Relaxed surfaces of TlSbO4 (P21/c)

Miller indices refer to the conventional cell with roughly a = 5.9 Å, b = 5.0 Å, c = 5.7 Å, beta = 109.8°. A slab's termination, or an adsorbate's site, needn't be the most stable one. Unless it was free, the lattice is the bulk crystal's, which may come from another functional.

A (11-1) slab (24 O, 6 Sb and 6 Tl atoms), relaxed in r2SCAN:
36
Lattice="6.6518 0 0 -3.1237 6.8381 0 0 0 24.0521" pbc="T T F"
O 4.788 3.602 7.395
O 1.904 2.754 7.484
O 0.162 5.984 8.149
O 3.005 5.488 8.206
O -0.35 1.265 8.282
Tl -0.012 3.612 8.369
Tl 1.656 0.59 8.489
Sb 3.314 3.547 8.657
Sb 4.909 0.034 8.784
O 3.637 1.531 9.123
O 1.685 3.691 9.851
O 4.683 3.949 10.056
O 1.298 0.324 10.747
O 1.907 6.626 10.69
O -0.413 2.246 11.684
Tl 3.124 0.284 12.026
Sb 6.45 0.284 12.026
Tl 1.562 3.703 12.026
Sb 4.888 3.703 12.026
O -0.233 4.941 11.96
O 3.357 2.465 12.092
O 3.537 5.16 12.368
O 4.949 0.244 13.305
O 1.216 0.78 13.362
O -1.56 3.457 13.996
O 1.438 3.715 14.201
O -0.513 5.875 14.929
Sb 1.338 0.534 15.268
Sb -0.19 3.859 15.395
Tl 1.468 6.816 15.563
Tl 3.136 3.794 15.683
O 0.118 1.918 15.847
O 3.474 6.141 15.77
O 2.961 1.423 15.903
O 1.22 4.652 16.568
O -1.664 3.804 16.657

A (10-1) slab (24 O, 6 Sb and 6 Tl atoms), relaxed in r2SCAN:
36
Lattice="4.9347 0 0 0 6.6518 0 0 0 28.1641" pbc="T T F"
O 4.385 1.848 7.097
O 4.003 4.635 7.172
Tl 4.665 6.567 7.86
Sb 4.886 3.308 8.291
O 0.991 4.908 8.854
O 1.201 1.968 9.022
O 3.272 0.282 9.599
O 3.627 3.231 9.764
Sb 2.445 1.789 10.547
Tl 2.377 5.16 10.544
O 1.324 0.379 11.431
O 1.644 3.33 11.473
O 4.137 5.342 11.92
O 3.771 1.64 12.047
Sb 4.887 0.211 12.903
Tl 4.892 3.54 12.9
O 1.062 5.442 13.785
O 0.724 1.736 13.86
O 3.192 3.759 14.305
O 3.529 0.052 14.379
Tl 2.425 1.954 15.264
Sb 2.42 5.283 15.261
O 1.304 3.855 16.117
O 1.67 0.153 16.244
O 4.111 2.164 16.691
O 3.791 5.115 16.733
Tl 4.844 0.334 17.62
Sb 4.913 3.705 17.617
O 1.159 2.263 18.4
O 0.805 5.212 18.565
O 3.668 3.526 19.142
O 3.458 0.586 19.31
Sb 2.419 2.186 19.873
Tl 2.198 5.579 20.305
O 1.536 0.86 20.992
O 1.917 3.646 21.067

A (010) slab (24 O, 6 Sb and 6 Tl atoms), relaxed in r2SCAN:
36
Lattice="5.6715 0 0 -2.008 5.552 0 0 0 28.8956" pbc="T T F"
O 0.439 2.105 7.157
O 2.126 4.392 7.297
Tl 5.546 0.209 8.046
Sb 1.77 2.808 8.377
O 1.898 0.905 8.933
O 3.454 3.38 9.27
O 0.568 3.484 9.739
O 4.673 0.947 10.012
Sb 4.632 2.767 10.749
Tl 2.779 0.048 10.762
O -1.01 4.571 11.508
O 3.055 2.109 11.807
O 0.232 2.095 12.152
O 1.815 4.597 12.463
Tl 5.632 0.001 13.209
Sb 1.781 2.787 13.219
O 1.759 0.973 13.964
O 3.343 3.464 14.281
O 0.507 3.464 14.615
O 4.595 0.973 14.932
Tl 2.796 0.001 15.686
Sb 4.617 2.787 15.677
O -1.02 4.597 16.433
O 3.068 2.095 16.744
O 0.219 2.109 17.089
O 1.826 4.571 17.388
Tl 5.615 0.048 18.134
Sb 1.796 2.767 18.146
O 1.837 0.947 18.884
O 3.403 3.484 19.157
O 0.618 3.38 19.625
O 4.734 0.905 19.962
Sb 4.606 2.808 20.518
Tl 2.71 0.209 20.85
O -0.71 4.392 21.598
O 3.274 2.105 21.738
